Relaxed structures: I4/mcm CoSn2(110) on P42/mnm MgSb2O6(101)

4 cells of CoSn2(110) on 2 of MgSb2O6(101), with [1-13] along [010]; the film is strained by +2.4% and −2.3% in the plane and +0.3% along its normal. The learned potential PET-MAD placed the film on the substrate, for up to three pairs of terminations. DFT then relaxed up to 6 Å on each side of the interface, with the rest of the substrate held and the rest of the film rigid, and the same atoms of each slab alone.

The interface (24 Co, 20 Mg, 120 O, 40 Sb and 48 Sn atoms), relaxed in r2SCAN+rVV10:
252
Lattice="9.3006 0 0 0 10.3565 0 0 0 48" pbc="T T F"
O 4.095 0.192 6.893
O 8.745 0.192 6.893
O 1.18 3.692 7.066
O 5.83 3.692 7.066
Mg 0.129 2.051 7.311
Mg 4.78 2.051 7.311
O 3.796 7.852 8.266
O 8.446 7.852 8.266
O 3.298 2.669 8.477
O 7.949 2.669 8.477
Sb 2.152 4.391 8.521
Sb 6.802 4.391 8.521
O 1.409 6.168 8.545
O 6.059 6.168 8.545
Sb 4.558 9.648 8.469
Sb 9.208 9.648 8.469
O 1.102 0.926 8.638
O 5.753 0.926 8.638
O 3.735 5.082 9.531
O 8.385 5.082 9.531
Sb 0.005 6.855 9.75
Sb 4.656 6.855 9.75
O 3.324 10.294 9.819
O 7.974 10.294 9.819
Sb 2.369 1.656 9.923
Sb 7.019 1.656 9.923
O 0.951 8.641 9.854
O 5.601 8.641 9.854
O 1.41 3.399 10.035
O 6.06 3.399 10.035
O 3.261 7.42 11.102
O 7.911 7.42 11.102
O 3.73 2.294 11.178
O 8.38 2.294 11.178
Mg 4.631 4.126 11.248
Mg 9.282 4.126 11.248
Mg 2.32 9.244 11.245
Mg 6.97 9.244 11.245
O 0.916 5.941 11.302
O 5.566 5.941 11.302
O 1.411 0.73 11.383
O 6.062 0.73 11.383
O 3.204 4.743 12.519
O 7.854 4.743 12.519
O 3.759 9.914 12.538
O 8.409 9.914 12.538
Sb 0 1.343 12.627
Sb 4.65 1.343 12.627
Sb 2.325 6.522 12.627
Sb 6.975 6.522 12.627
O 0.921 3.089 12.781
O 5.571 3.089 12.781
O 1.404 8.267 12.781
O 6.055 8.267 12.781
O 3.246 2.005 13.867
O 7.896 2.005 13.867
O 3.729 7.184 13.867
O 8.38 7.184 13.867
Sb 2.325 3.751 14.02
Sb 6.975 3.751 14.02
Sb 0 8.929 14.02
Sb 4.65 8.929 14.02
O 0.888 0.357 14.117
O 5.539 0.357 14.117
O 1.437 5.535 14.117
O 6.087 5.535 14.117
O 3.729 4.35 15.29
O 8.38 4.35 15.29
O 3.246 9.528 15.29
O 7.896 9.528 15.29
Mg 2.325 1.002 15.401
Mg 6.975 1.002 15.401
Mg 0 6.18 15.401
Mg 4.65 6.18 15.401
O 1.404 2.832 15.512
O 6.055 2.832 15.512
O 0.921 8.011 15.512
O 5.571 8.011 15.512
O 3.762 1.647 16.685
O 8.412 1.647 16.685
O 3.213 6.825 16.685
O 7.864 6.825 16.685
Sb 0 3.431 16.783
Sb 4.65 3.431 16.783
Sb 2.325 8.61 16.783
Sb 6.975 8.61 16.783
O 1.404 -0.001 16.936
O 6.055 -0.001 16.936
O 0.921 5.177 16.936
O 5.571 5.177 16.936
O 3.246 4.093 18.022
O 7.896 4.093 18.022
O 3.729 9.271 18.022
O 8.38 9.271 18.022
Sb 0 0.661 18.175
Sb 4.65 0.661 18.175
Sb 2.325 5.839 18.175
Sb 6.975 5.839 18.175
O 0.888 2.445 18.273
O 5.539 2.445 18.273
O 1.437 7.623 18.273
O 6.087 7.623 18.273
O 3.246 1.26 19.445
O 7.896 1.26 19.445
O 3.729 6.438 19.445
O 8.38 6.438 19.445
Mg 2.325 3.09 19.556
Mg 6.975 3.09 19.556
Mg 0 8.268 19.556
Mg 4.65 8.268 19.556
O 1.404 4.92 19.667
O 6.055 4.92 19.667
O 0.921 10.098 19.667
O 5.571 10.098 19.667
O 3.762 3.735 20.84
O 8.412 3.735 20.84
O 3.213 8.914 20.84
O 7.864 8.914 20.84
Sb 2.325 0.341 20.938
Sb 6.975 0.341 20.938
Sb 0 5.519 20.938
Sb 4.65 5.519 20.938
O 1.404 2.087 21.091
O 6.055 2.087 21.091
O 0.921 7.265 21.091
O 5.571 7.265 21.091
O 3.735 1.016 22.156
O 8.357 0.998 22.194
O 3.256 6.193 22.186
O 7.934 6.196 22.204
Sb 9.282 2.747 22.317
Sb 4.668 2.756 22.33
Sb 2.315 7.933 22.332
Sb 6.985 7.926 22.328
O 0.89 4.528 22.42
O 5.566 4.534 22.408
O 1.426 9.712 22.431
O 6.092 9.699 22.421
O 3.266 3.374 23.597
O 3.73 8.512 23.601
O 7.961 3.326 23.679
Mg 2.358 5.212 23.729
Mg 7.045 5.168 23.735
O 8.342 8.542 23.683
Mg 4.657 10.355 23.681
Mg 9.271 0.003 23.776
O 0.899 1.801 23.772
O 5.594 1.816 23.802
O 1.382 7.022 23.825
O 6.082 6.986 23.801
O 3.151 0.699 24.86
Sb 2.259 2.444 24.993
O 6.047 4.167 25.136
O 3.812 5.792 25.083
Sb 4.686 7.572 25.057
O 7.793 0.67 25.153
Sb 6.922 2.45 25.154
O 1.33 4.165 25.155
O 8.399 5.832 25.201
Sb 0.017 7.64 25.151
O 5.59 9.343 25.224
O 0.989 9.376 25.307
O 3.402 8.327 26.346
O 3.438 3.072 26.427
O 1.227 1.457 26.474
Sb 2.463 10.082 26.475
O 5.788 1.611 26.621
O 8.232 3.028 26.6
Sb 0.169 4.839 26.602
Sb 4.769 4.812 26.617
O 1.005 6.719 26.555
O 5.627 6.727 26.56
O 8.062 8.286 26.552
Sb 6.818 10.049 26.612
Mg 2.414 7.32 27.68
O 3.26 5.616 27.833
Mg 6.972 7.198 27.805
Sn 4.066 1.857 28.007
O 1.616 9.155 28.083
Sn 0.168 2.034 28.159
O 7.649 5.628 28.831
O 5.878 8.566 28.953
Sn 9.243 8.619 29.451
Sn 4.229 5.753 29.626
Co 2.082 2.05 30.05
Co 6.665 4.788 30.121
Co 8.868 6.134 30.116
Sn 2.474 9.845 30.098
Co 8.852 0.694 30.155
Sn 6.699 2.006 30.195
Co 4.505 3.228 30.169
Co 4.579 8.257 30.194
Co 6.789 9.553 30.184
Sn 1.691 4.538 30.308
Co 2.066 7.177 30.439
Sn 6.737 7.157 31.1
Sn 3.594 1.941 32.215
Sn 0.526 2.009 32.168
Sn 8.27 4.524 32.273
Sn 5.167 9.818 32.289
Sn 5.167 4.507 32.384
Sn 0.506 7.205 32.416
Sn 3.615 7.168 32.436
Sn 8.287 9.796 32.378
Sn 2.051 4.563 33.668
Sn 6.72 1.989 33.761
Sn 2.07 9.78 33.761
Sn 6.715 7.165 33.916
Co 2.063 1.988 34.546
Co 6.713 4.577 34.546
Co 2.063 7.166 34.546
Co 6.713 9.755 34.546
Co 9.039 0.691 34.568
Co 4.388 3.281 34.568
Co 9.039 5.87 34.568
Co 4.388 8.459 34.568
Sn 4.387 0.692 35.304
Sn 9.037 3.281 35.304
Sn 4.387 5.87 35.304
Sn 9.037 8.459 35.304
Sn 1.29 0.67 36.772
Sn 7.481 0.717 36.772
Sn 2.83 3.306 36.772
Sn 5.94 3.259 36.772
Sn 1.29 5.848 36.772
Sn 7.481 5.895 36.772
Sn 5.94 8.438 36.772
Sn 2.83 8.484 36.772
Sn 4.386 0.694 38.285
Sn 9.036 3.283 38.285
Sn 4.386 5.872 38.285
Sn 9.036 8.461 38.285
Co 9.036 0.696 38.918
Co 2.064 1.986 38.923
Co 4.386 3.285 38.918
Co 6.714 4.575 38.923
Co 9.036 5.875 38.918
Co 2.064 7.164 38.923
Co 4.386 8.464 38.918
Co 6.714 9.753 38.923
Sn 6.712 1.986 39.829
Sn 2.062 4.575 39.829
Sn 6.712 7.165 39.829
Sn 2.062 9.754 39.829
Sn 0.55 1.967 41.234
Sn 3.581 2.011 41.228
Sn 5.2 4.556 41.234
Sn 8.232 4.6 41.228
Sn 0.55 7.145 41.234
Sn 3.581 7.189 41.228
Sn 5.2 9.734 41.234
Sn 8.232 9.778 41.228

The strained slab of I4/mcm CoSn2(110) alone (24 Co and 48 Sn atoms), relaxed in r2SCAN+rVV10:
72
Lattice="9.3006 0 0 0 10.3565 0 0 0 25.6" pbc="T T F"
Sn 4.734 0.618 6.84
Sn 0.088 3.203 6.839
Sn 4.738 5.793 6.84
Sn 0.087 8.382 6.839
Co 0.088 0.613 7.795
Co 2.413 1.907 7.807
Co 4.739 3.203 7.795
Co 7.061 4.497 7.807
Co 0.088 5.79 7.795
Co 2.412 7.086 7.807
Co 4.739 8.38 7.796
Co 7.061 9.675 7.807
Sn 7.063 1.907 8.127
Sn 2.413 4.496 8.127
Sn 7.064 7.086 8.127
Sn 2.413 9.674 8.128
Sn 0.867 1.921 9.871
Sn 3.959 1.895 9.871
Sn 5.518 4.51 9.872
Sn 8.609 4.483 9.871
Sn 0.867 7.099 9.871
Sn 3.959 7.073 9.871
Sn 5.517 9.688 9.872
Sn 8.609 9.662 9.871
Sn 7.064 1.907 11.23
Sn 2.413 4.497 11.23
Sn 7.064 7.086 11.23
Sn 2.413 9.675 11.23
Co 0.089 0.612 12.076
Co 2.415 1.908 12.055
Co 4.74 3.201 12.076
Co 7.065 4.497 12.055
Co 0.089 5.79 12.076
Co 2.415 7.086 12.055
Co 4.74 8.379 12.076
Co 7.065 9.675 12.055
Sn 4.738 0.612 12.813
Sn 0.088 3.201 12.813
Sn 4.738 5.79 12.813
Sn 0.088 8.379 12.813
Sn 1.641 0.591 14.28
Sn 7.832 0.637 14.28
Sn 3.182 3.226 14.28
Sn 6.291 3.18 14.28
Sn 1.641 5.769 14.28
Sn 7.832 5.815 14.28
Sn 3.182 8.405 14.28
Sn 6.291 8.358 14.28
Sn 4.738 0.614 15.794
Sn 0.087 3.203 15.794
Sn 4.738 5.792 15.794
Sn 0.087 8.381 15.794
Co 0.087 0.617 16.426
Co 2.415 1.906 16.431
Co 4.737 3.206 16.426
Co 7.066 4.495 16.431
Co 0.087 5.795 16.426
Co 2.415 7.084 16.431
Co 4.737 8.384 16.426
Co 7.066 9.674 16.431
Sn 7.064 1.906 17.337
Sn 2.414 4.496 17.337
Sn 7.064 7.085 17.337
Sn 2.414 9.674 17.337
Sn 0.901 1.887 18.743
Sn 3.933 1.931 18.737
Sn 5.551 4.476 18.743
Sn 8.583 4.521 18.737
Sn 0.901 7.065 18.743
Sn 3.933 7.11 18.737
Sn 5.551 9.654 18.743
Sn 8.583 9.699 18.737

The interface (24 Co, 20 Mg, 120 O, 40 Sb and 48 Sn atoms), relaxed in r2SCAN+rVV10:
252
Lattice="9.3006 0 0 0 10.3565 0 0 0 48" pbc="T T F"
O 4.095 0.192 6.509
O 8.745 0.192 6.509
O 1.18 3.692 6.682
O 5.83 3.692 6.682
Mg 0.129 2.051 6.927
Mg 4.78 2.051 6.927
O 3.796 7.852 7.883
O 8.446 7.852 7.883
O 3.298 2.669 8.093
O 7.949 2.669 8.093
Sb 2.152 4.391 8.137
Sb 6.802 4.391 8.137
Sb 4.558 9.648 8.085
Sb 9.208 9.648 8.085
O 1.409 6.168 8.161
O 6.059 6.168 8.161
O 1.102 0.926 8.254
O 5.753 0.926 8.254
O 3.735 5.082 9.147
O 8.385 5.082 9.147
Sb 0.005 6.855 9.366
Sb 4.656 6.855 9.366
O 3.324 10.294 9.435
O 7.974 10.294 9.435
Sb 2.369 1.656 9.539
Sb 7.019 1.656 9.539
O 0.951 8.641 9.47
O 5.601 8.641 9.47
O 1.41 3.399 9.651
O 6.06 3.399 9.651
O 3.261 7.42 10.719
O 7.911 7.42 10.719
O 3.73 2.294 10.795
O 8.38 2.294 10.795
Mg 4.631 4.126 10.864
Mg 9.282 4.126 10.864
O 0.916 5.941 10.918
O 5.566 5.941 10.918
Mg 2.32 9.244 10.861
Mg 6.97 9.244 10.861
O 1.411 0.73 10.999
O 6.062 0.73 10.999
O 3.204 4.743 12.135
O 7.854 4.743 12.135
Sb 0 1.343 12.244
Sb 4.65 1.343 12.244
Sb 2.325 6.522 12.244
Sb 6.975 6.522 12.244
O 3.759 9.914 12.154
O 8.409 9.914 12.154
O 0.921 3.089 12.397
O 5.571 3.089 12.397
O 1.404 8.267 12.397
O 6.055 8.267 12.397
O 3.246 2.005 13.483
O 7.896 2.005 13.483
O 3.729 7.184 13.483
O 8.38 7.184 13.483
Sb 2.325 3.751 13.636
Sb 6.975 3.751 13.636
Sb 0 8.929 13.636
Sb 4.65 8.929 13.636
O 0.888 0.357 13.733
O 5.539 0.357 13.733
O 1.437 5.535 13.733
O 6.087 5.535 13.733
O 3.729 4.35 14.906
O 8.38 4.35 14.906
O 3.246 9.528 14.906
O 7.896 9.528 14.906
Mg 2.325 1.002 15.017
Mg 6.975 1.002 15.017
Mg 0 6.18 15.017
Mg 4.65 6.18 15.017
O 1.404 2.832 15.128
O 6.055 2.832 15.128
O 0.921 8.011 15.128
O 5.571 8.011 15.128
O 3.762 1.647 16.301
O 8.412 1.647 16.301
O 3.213 6.825 16.301
O 7.864 6.825 16.301
Sb 0 3.431 16.399
Sb 4.65 3.431 16.399
Sb 2.325 8.61 16.399
Sb 6.975 8.61 16.399
O 1.404 -0.001 16.552
O 6.055 -0.001 16.552
O 0.921 5.177 16.552
O 5.571 5.177 16.552
O 3.246 4.093 17.638
O 7.896 4.093 17.638
O 3.729 9.271 17.638
O 8.38 9.271 17.638
Sb 0 0.661 17.791
Sb 4.65 0.661 17.791
Sb 2.325 5.839 17.791
Sb 6.975 5.839 17.791
O 0.888 2.445 17.889
O 5.539 2.445 17.889
O 1.437 7.623 17.889
O 6.087 7.623 17.889
O 3.246 1.26 19.061
O 7.896 1.26 19.061
O 3.729 6.438 19.061
O 8.38 6.438 19.061
Mg 2.325 3.09 19.172
Mg 6.975 3.09 19.172
Mg 0 8.268 19.172
Mg 4.65 8.268 19.172
O 1.404 4.92 19.283
O 6.055 4.92 19.283
O 0.921 10.098 19.283
O 5.571 10.098 19.283
O 3.762 3.735 20.456
O 8.412 3.735 20.456
O 3.213 8.914 20.456
O 7.864 8.914 20.456
Sb 2.325 0.341 20.554
Sb 6.975 0.341 20.554
Sb 0 5.519 20.554
Sb 4.65 5.519 20.554
O 1.404 2.087 20.707
O 6.055 2.087 20.707
O 0.921 7.265 20.707
O 5.571 7.265 20.707
O 3.724 1.002 21.794
O 8.376 1.01 21.782
O 3.262 6.194 21.798
O 7.909 6.18 21.814
Sb 4.647 2.749 21.941
Sb 2.329 7.93 21.941
Sb 6.979 7.922 21.944
Sb 9.291 2.753 21.955
O 0.897 4.528 22.021
O 5.545 4.532 22.041
O 1.435 9.702 22.032
O 6.088 9.702 22.043
O 3.276 3.361 23.237
O 8.377 8.523 23.228
O 7.918 3.352 23.287
Mg 2.332 5.182 23.32
O 3.708 8.537 23.255
Mg 0.007 10.354 23.318
Mg 4.664 0.007 23.353
O 0.94 1.802 23.4
O 5.569 1.828 23.409
Mg 6.983 5.175 23.383
O 1.393 6.995 23.404
O 6.055 7.005 23.438
O 3.201 0.718 24.629
O 7.858 0.689 24.554
Sb 6.905 2.426 24.732
Sb 2.274 2.472 24.689
O 1.264 4.148 24.713
O 3.74 5.827 24.661
Sb 0.034 7.609 24.694
Sb 4.668 7.606 24.712
O 8.38 5.832 24.755
O 0.999 9.353 24.838
O 5.987 4.151 24.898
O 5.614 9.348 24.896
O 3.335 8.28 26.027
O 8.013 8.335 25.972
O 3.402 3.188 26.117
O 0.969 6.698 26.141
Sb 2.358 10.041 26.116
Sb 7.043 10.082 26.127
O 1.294 1.437 26.194
O 5.963 1.438 26.17
O 8.235 3.054 26.159
Sb 0.079 4.839 26.212
Sb 4.555 4.817 26.185
O 5.515 6.639 26.204
Mg 7.004 7.24 27.227
Mg 2.267 7.328 27.41
O 3.093 5.564 27.527
Sn 8.968 1.607 27.6
O 8.093 5.699 27.629
O 6.111 9.06 27.63
O 1.303 9.182 27.594
Sn 4.348 10.027 28.362
Sn 1.957 4.017 28.475
Sn 5.103 4.262 28.862
Sn 6.187 1.758 29.131
Sn 0.017 5.972 29.3
Sn 1.253 9.951 29.544
Co 0.915 2.088 29.854
Sn 5.585 7.803 30.067
Co 3.388 9.016 30.585
Co 8.081 1.434 30.671
Co 3.292 3.863 30.665
Co 0.886 7.832 30.779
Co 5.604 10.334 30.777
Co 5.483 5.455 30.897
Co 7.7 6.682 30.934
Sn 3.014 6.42 31.021
Sn 3.358 1.363 31.072
Sn 7.725 4.021 31.053
Sn 8.009 9.229 31.126
Sn 0.247 1.377 32.771
Sn 6.419 1.409 32.769
Sn 4.807 3.906 32.8
Sn 1.726 3.978 32.762
Sn 0.133 6.492 32.836
Sn 1.751 9.14 32.81
Sn 4.778 9.143 32.883
Sn 6.285 6.608 33.002
Sn 3.254 1.375 34.281
Sn 7.904 3.964 34.281
Sn 3.254 6.553 34.281
Sn 7.904 9.142 34.281
Co 5.578 0.081 35.04
Co 7.903 1.374 35.019
Co 0.928 2.67 35.04
Co 3.253 3.963 35.019
Co 5.578 5.259 35.04
Co 7.903 6.552 35.019
Co 0.928 7.848 35.04
Co 3.253 9.141 35.019
Sn 0.929 0.081 35.777
Sn 5.579 2.67 35.777
Sn 0.929 5.259 35.777
Sn 5.579 7.848 35.777
Sn 7.145 0.038 37.209
Sn 4.021 0.123 37.228
Sn 2.495 2.627 37.209
Sn 8.671 2.712 37.228
Sn 7.145 5.216 37.209
Sn 4.021 5.301 37.228
Sn 2.495 7.805 37.209
Sn 8.671 7.89 37.228
Sn 0.927 0.038 39.014
Sn 5.577 2.627 39.014
Sn 0.927 5.216 39.014
Sn 5.577 7.806 39.014
Co 5.578 0.053 39.257
Co 7.91 1.388 39.268
Co 0.928 2.643 39.257
Co 3.26 3.977 39.268
Co 5.578 5.232 39.257
Co 7.91 6.566 39.268
Co 0.928 7.821 39.257
Co 3.26 9.155 39.268
Sn 2.852 1.988 40.753
Sn 7.502 4.577 40.753
Sn 2.852 7.166 40.753
Sn 7.502 9.755 40.753
Sn 8.98 2.193 41.526
Sn 4.33 4.782 41.526
Sn 8.98 7.371 41.526
Sn 4.33 9.96 41.526

The strained slab of I4/mcm CoSn2(110) alone (24 Co and 48 Sn atoms), relaxed in r2SCAN+rVV10:
72
Lattice="9.3006 0 0 0 10.3565 0 0 0 26.88" pbc="T T F"
Sn 4.418 9.933 6.796
Sn 4.664 4.601 6.945
Sn 9.108 1.609 7.044
Sn 1.824 3.753 7.125
Sn 0.281 6.143 7.666
Sn 1.512 9.716 7.655
Sn 5.788 2.123 7.835
Sn 5.643 7.818 8.297
Co 5.597 0.028 9.241
Co 7.823 1.536 9.24
Co 0.908 2.648 9.226
Co 3.32 3.9 9.207
Co 5.46 5.455 9.233
Co 3.366 9.068 9.23
Co 7.762 6.664 9.269
Co 0.907 7.913 9.26
Sn 7.85 4.095 9.442
Sn 3.045 6.481 9.479
Sn 8.045 9.312 9.492
Sn 3.212 1.335 9.56
Sn 1.678 4.035 11.246
Sn 0.113 1.389 11.287
Sn 6.304 1.445 11.303
Sn 4.806 3.986 11.276
Sn 0.113 6.551 11.286
Sn 4.81 9.144 11.345
Sn 1.716 9.218 11.29
Sn 6.309 6.624 11.382
Sn 3.231 1.411 12.761
Sn 7.882 4 12.761
Sn 3.231 6.59 12.761
Sn 7.882 9.179 12.761
Co 5.556 0.117 13.52
Co 7.881 1.41 13.499
Co 0.905 2.707 13.52
Co 3.23 3.999 13.499
Co 5.556 5.296 13.52
Co 7.881 6.588 13.499
Co 0.905 7.885 13.52
Co 3.23 9.178 13.499
Sn 0.907 0.117 14.257
Sn 5.557 2.707 14.257
Sn 0.907 5.296 14.257
Sn 5.557 7.885 14.257
Sn 7.123 0.074 15.688
Sn 3.998 0.16 15.708
Sn 2.472 2.663 15.688
Sn 8.648 2.749 15.708
Sn 3.998 5.338 15.708
Sn 7.123 5.253 15.688
Sn 2.472 7.842 15.688
Sn 8.648 7.927 15.708
Sn 0.904 0.074 17.494
Sn 5.555 2.664 17.494
Sn 0.904 5.253 17.494
Sn 5.555 7.842 17.494
Co 5.556 0.09 17.737
Co 7.887 1.424 17.748
Co 0.905 2.679 17.737
Co 3.237 4.013 17.748
Co 5.556 5.268 17.737
Co 7.887 6.602 17.748
Co 0.905 7.857 17.737
Co 3.237 9.192 17.748
Sn 2.83 2.024 19.233
Sn 7.48 4.613 19.233
Sn 2.83 7.202 19.233
Sn 7.48 9.791 19.233
Sn 8.957 2.229 20.006
Sn 4.307 4.818 20.006
Sn 8.957 7.407 20.006
Sn 4.307 9.996 20.006

The interface (24 Co, 20 Mg, 120 O, 40 Sb and 48 Sn atoms), relaxed in r2SCAN+rVV10:
252
Lattice="9.3006 0 0 0 10.3565 0 0 0 48" pbc="T T F"
O 4.095 0.192 6.571
O 8.745 0.192 6.571
O 1.18 3.692 6.744
O 5.83 3.692 6.744
Mg 0.129 2.051 6.989
Mg 4.78 2.051 6.989
O 3.796 7.852 7.945
O 8.446 7.852 7.945
Sb 4.558 9.648 8.147
Sb 9.208 9.648 8.147
O 3.298 2.669 8.155
O 7.949 2.669 8.155
Sb 2.152 4.391 8.199
Sb 6.802 4.391 8.199
O 1.409 6.168 8.223
O 6.059 6.168 8.223
O 1.102 0.926 8.316
O 5.753 0.926 8.316
O 3.735 5.082 9.209
O 8.385 5.082 9.209
Sb 0.005 6.855 9.429
Sb 4.656 6.855 9.429
O 0.951 8.641 9.532
O 5.601 8.641 9.532
O 3.324 10.294 9.498
O 7.974 10.294 9.498
Sb 2.369 1.656 9.601
Sb 7.019 1.656 9.601
O 1.41 3.399 9.713
O 6.06 3.399 9.713
O 3.261 7.42 10.781
O 7.911 7.42 10.781
O 3.73 2.294 10.857
O 8.38 2.294 10.857
Mg 4.631 4.126 10.926
Mg 9.282 4.126 10.926
Mg 2.32 9.244 10.924
Mg 6.97 9.244 10.924
O 0.916 5.941 10.98
O 5.566 5.941 10.98
O 1.411 0.73 11.062
O 6.062 0.73 11.062
O 3.204 4.743 12.197
O 7.854 4.743 12.197
O 3.759 9.914 12.216
O 8.409 9.914 12.216
Sb 0 1.343 12.306
Sb 4.65 1.343 12.306
Sb 2.325 6.522 12.306
Sb 6.975 6.522 12.306
O 0.921 3.089 12.459
O 5.571 3.089 12.459
O 1.404 8.267 12.459
O 6.055 8.267 12.459
O 3.246 2.005 13.545
O 7.896 2.005 13.545
O 3.729 7.184 13.545
O 8.38 7.184 13.545
Sb 2.325 3.751 13.698
Sb 6.975 3.751 13.698
Sb 0 8.929 13.698
Sb 4.65 8.929 13.698
O 0.888 0.357 13.796
O 5.539 0.357 13.796
O 1.437 5.535 13.796
O 6.087 5.535 13.796
O 3.729 4.35 14.968
O 8.38 4.35 14.968
O 3.246 9.528 14.968
O 7.896 9.528 14.968
Mg 2.325 1.002 15.079
Mg 6.975 1.002 15.079
Mg 0 6.18 15.079
Mg 4.65 6.18 15.079
O 1.404 2.832 15.19
O 6.055 2.832 15.19
O 0.921 8.011 15.19
O 5.571 8.011 15.19
O 3.762 1.647 16.363
O 8.412 1.647 16.363
O 3.213 6.825 16.363
O 7.864 6.825 16.363
Sb 0 3.431 16.461
Sb 4.65 3.431 16.461
Sb 2.325 8.61 16.461
Sb 6.975 8.61 16.461
O 1.404 -0.001 16.614
O 6.055 -0.001 16.614
O 0.921 5.177 16.614
O 5.571 5.177 16.614
O 3.246 4.093 17.7
O 7.896 4.093 17.7
O 3.729 9.271 17.7
O 8.38 9.271 17.7
Sb 0 0.661 17.853
Sb 4.65 0.661 17.853
Sb 2.325 5.839 17.853
Sb 6.975 5.839 17.853
O 0.888 2.445 17.951
O 5.539 2.445 17.951
O 1.437 7.623 17.951
O 6.087 7.623 17.951
O 3.246 1.26 19.124
O 7.896 1.26 19.124
O 3.729 6.438 19.124
O 8.38 6.438 19.124
Mg 2.325 3.09 19.235
Mg 6.975 3.09 19.235
Mg 0 8.268 19.235
Mg 4.65 8.268 19.235
O 1.404 4.92 19.346
O 6.055 4.92 19.346
O 0.921 10.098 19.346
O 5.571 10.098 19.346
O 3.762 3.735 20.518
O 8.412 3.735 20.518
O 3.213 8.914 20.518
O 7.864 8.914 20.518
Sb 2.325 0.341 20.616
Sb 6.975 0.341 20.616
Sb 0 5.519 20.616
Sb 4.65 5.519 20.616
O 1.404 2.087 20.769
O 6.055 2.087 20.769
O 0.921 7.265 20.769
O 5.571 7.265 20.769
O 3.243 6.188 21.845
O 3.731 1.02 21.856
O 8.367 1.004 21.866
O 7.921 6.177 21.878
Sb 9.294 2.744 22.031
Sb 4.667 2.764 22.031
Sb 2.312 7.925 21.989
Sb 6.992 7.921 21.994
O 0.88 4.523 22.095
O 5.551 4.548 22.117
O 1.425 9.706 22.089
O 6.093 9.704 22.096
O 3.274 3.352 23.317
O 7.911 3.351 23.332
O 8.366 8.502 23.295
O 3.701 8.569 23.251
Mg 4.665 0.045 23.364
Mg 2.263 5.152 23.364
Mg 9.279 10.347 23.38
O 0.945 1.814 23.507
O 5.616 1.856 23.524
Mg 7.035 5.185 23.46
O 1.375 6.993 23.456
O 6.051 6.993 23.46
O 3.652 5.925 24.591
O 3.269 0.663 24.719
Sb 4.659 7.643 24.672
O 7.94 0.678 24.77
Sb 2.311 2.45 24.831
Sb 0.024 7.556 24.782
O 0.957 9.327 24.848
O 5.627 9.348 24.823
Sb 6.985 2.466 24.877
O 8.402 5.823 24.894
O 1.395 4.164 24.951
O 5.984 4.211 24.985
Sb 4.459 4.858 25.996
O 3.43 8.407 26.035
O 8.038 8.41 26.017
O 3.699 3.102 26.078
O 5.522 6.624 26.125
Sb 2.246 10.016 26.071
Sb 6.89 10.045 26.116
O 8.2 3.202 26.172
O 1.478 1.428 26.349
O 6.051 1.437 26.309
O 1.015 6.781 26.272
Sb 0.061 4.798 26.459
Mg 6.911 7.356 27.253
Mg 2.537 7.216 27.393
O 3.496 5.468 27.523
O 1.849 9.218 27.808
O 6.368 9.24 27.75
O 7.983 5.876 27.857
Sn 8.446 1.387 29.423
Sn 5.372 1.43 29.509
Sn 0.946 3.779 29.539
Sn 3.942 4.018 29.529
Sn 4.008 9.121 29.647
Sn 0.641 9.192 29.602
Sn 8.692 6.491 29.661
Sn 5.455 6.559 29.758
Sn 2.419 6.566 30.826
Sn 2.386 1.374 30.961
Sn 6.986 3.917 31.007
Sn 7.006 9.147 31.213
Co 2.318 9.13 31.729
Co 6.97 1.338 31.756
Co 0.042 5.146 31.75
Co 7.113 6.581 31.82
Co 0.001 0.091 31.87
Co 4.691 2.647 31.949
Co 2.429 3.972 31.864
Co 4.745 7.87 31.964
Sn 4.633 0.101 32.547
Sn 0.047 2.627 32.474
Sn 4.674 5.255 32.54
Sn 0.138 7.798 32.564
Sn 1.588 0.081 34.026
Sn 6.259 2.67 34.04
Sn 7.816 5.212 34.017
Sn 1.597 5.259 34.009
Sn 3.141 7.826 34.028
Sn 7.8 0.061 34.061
Sn 3.13 2.636 34.057
Sn 6.269 7.838 34.081
Sn 4.699 0.067 35.512
Sn 0.049 2.656 35.512
Sn 4.699 5.245 35.512
Sn 0.049 7.834 35.512
Co 0.05 0.065 36.25
Co 4.7 2.655 36.25
Co 0.05 5.244 36.25
Co 4.7 7.833 36.25
Co 7.025 1.362 36.271
Co 2.375 3.951 36.271
Co 7.025 6.54 36.271
Co 2.375 9.129 36.271
Sn 2.373 1.361 37.074
Sn 7.024 3.95 37.074
Sn 2.373 6.539 37.074
Sn 7.024 9.128 37.074
Sn 5.471 1.341 38.442
Sn 8.573 1.378 38.439
Sn 0.821 3.931 38.442
Sn 3.923 3.967 38.439
Sn 5.471 6.52 38.442
Sn 8.573 6.557 38.439
Sn 0.821 9.109 38.442
Sn 3.923 9.146 38.439
Sn 2.371 1.357 40.162
Sn 7.021 3.946 40.162
Sn 2.371 6.535 40.162
Sn 7.021 9.124 40.162
Co 0.045 0.07 40.512
Co 7.025 1.357 40.487
Co 4.695 2.659 40.512
Co 2.374 3.947 40.487
Co 0.045 5.248 40.512
Co 7.025 6.536 40.487
Co 4.695 7.838 40.512
Co 2.374 9.125 40.487
Sn 4.695 0.068 41.468
Sn 0.044 2.657 41.468
Sn 4.695 5.247 41.468
Sn 0.044 7.836 41.468
